Relaxed point defects in SiN (Pbca)

Each is one defect in a periodic cell, named by the atoms that it adds and removes. Nearby atoms may have rearranged, and its site needn't be the most stable one. Unless it was free, the lattice is the bulk crystal's, which may come from another functional.

One Si vacancy (N48Si47), relaxed in r2SCAN:
95
Lattice="7.3152 5.315 4.8588 -7.3152 5.315 4.8588 0 -21.2599 -4.8588" pbc="T T T"
N -1.423 -16.622 -3.041
Si 1.112 -13.721 -2.571
Si 2.527 -16.436 -2.484
Si -1.108 -18.164 -2.282
Si -1.063 -12.861 -2.31
N 1.461 -15.238 -1.79
N -2.215 -15.221 -0.621
N 5.096 -15.246 -0.604
N -1.455 -12.561 -0.634
N -2.235 -9.92 -0.62
N -1.397 -7.288 -0.627
Si 2.545 -12.801 -0.185
Si 1.103 -10.137 -0.202
Si -6.203 -15.558 -0.105
Si 1.123 -15.479 -0.1
Si -4.792 -12.912 -0.066
Si 2.576 -7.527 -0.141
Si 1.117 -4.892 -0.137
Si -2.565 -13.688 0.131
Si 4.75 -13.704 0.132
Si -1.1 -11.025 0.124
Si -2.56 -8.37 0.128
Si -1.099 -5.739 0.128
N 1.423 -13.911 0.594
N 2.214 -11.265 0.573
N 1.445 -8.632 0.606
N 2.259 -5.992 0.62
N 1.447 -3.356 0.599
N -5.14 -11.38 0.684
N -5.85 -14.074 0.767
N -1.419 -11.31 1.815
N -2.254 -8.675 1.82
N 5.101 -8.635 1.803
N -1.453 -6.022 1.812
N 6.07 -5.976 1.776
N -2.21 -3.357 1.83
N 5.138 -3.35 1.816
N -1.409 -0.712 1.814
N -2.227 1.981 1.823
Si -4.882 -5.648 2.162
Si 2.556 -11.016 2.273
Si 1.097 -8.391 2.299
Si 2.607 -5.77 2.312
Si 1.129 -3.118 2.285
Si 2.492 -0.44 2.349
Si -4.702 -0.343 2.334
Si -2.596 -4.903 2.531
Si 4.851 -4.909 2.529
Si 1.039 2.148 2.468
Si -1.114 -12.858 2.566
Si -2.569 -10.226 2.572
Si 4.767 -10.178 2.551
Si -1.117 -7.563 2.561
Si -1.068 -2.261 2.554
Si -2.474 0.431 2.584
Si 4.704 0.448 2.578
N 2.244 -12.561 3.029
N -5.13 -7.199 2.974
N 1.49 -4.649 3.049
N -5.884 -4.493 2.957
N 2.258 -2.019 3.013
N 1.441 -9.919 3.067
N 2.207 -7.293 3.089
N -5.059 -1.879 3.055
N 1.29 0.553 3.244
N 2.131 3.303 3.196
N -2.267 -4.643 4.233
N -1.372 -1.995 4.244
N -1.972 0.705 4.231
N 5.827 3.346 4.245
N -1.423 -7.288 4.252
N 5.06 0.683 4.266
N -1.413 3.391 4.267
N 0.836 0.006 4.578
Si 1.111 -4.924 4.731
Si 2.495 -2.21 4.708
Si -4.728 3.061 4.714
Si -0.888 -0.469 4.932
Si 2.48 3.062 4.92
Si -1.113 -5.737 4.977
Si -2.542 -3.074 4.97
Si -2.476 2.211 4.988
Si 4.726 2.223 5.019
Si -1.104 4.935 5.01
Si 6.208 4.88 4.986
N 1.941 -0.627 5.339
N 1.437 -3.377 5.463
N -5.08 4.588 5.491
N 2.293 4.718 5.504
N -1.488 4.656 6.684
N -2.246 7.299 6.682
Si 1.209 2.372 6.981
Si 1.108 7.595 7.15
Si -1.073 3.118 7.387
N 1.45 6.057 7.9
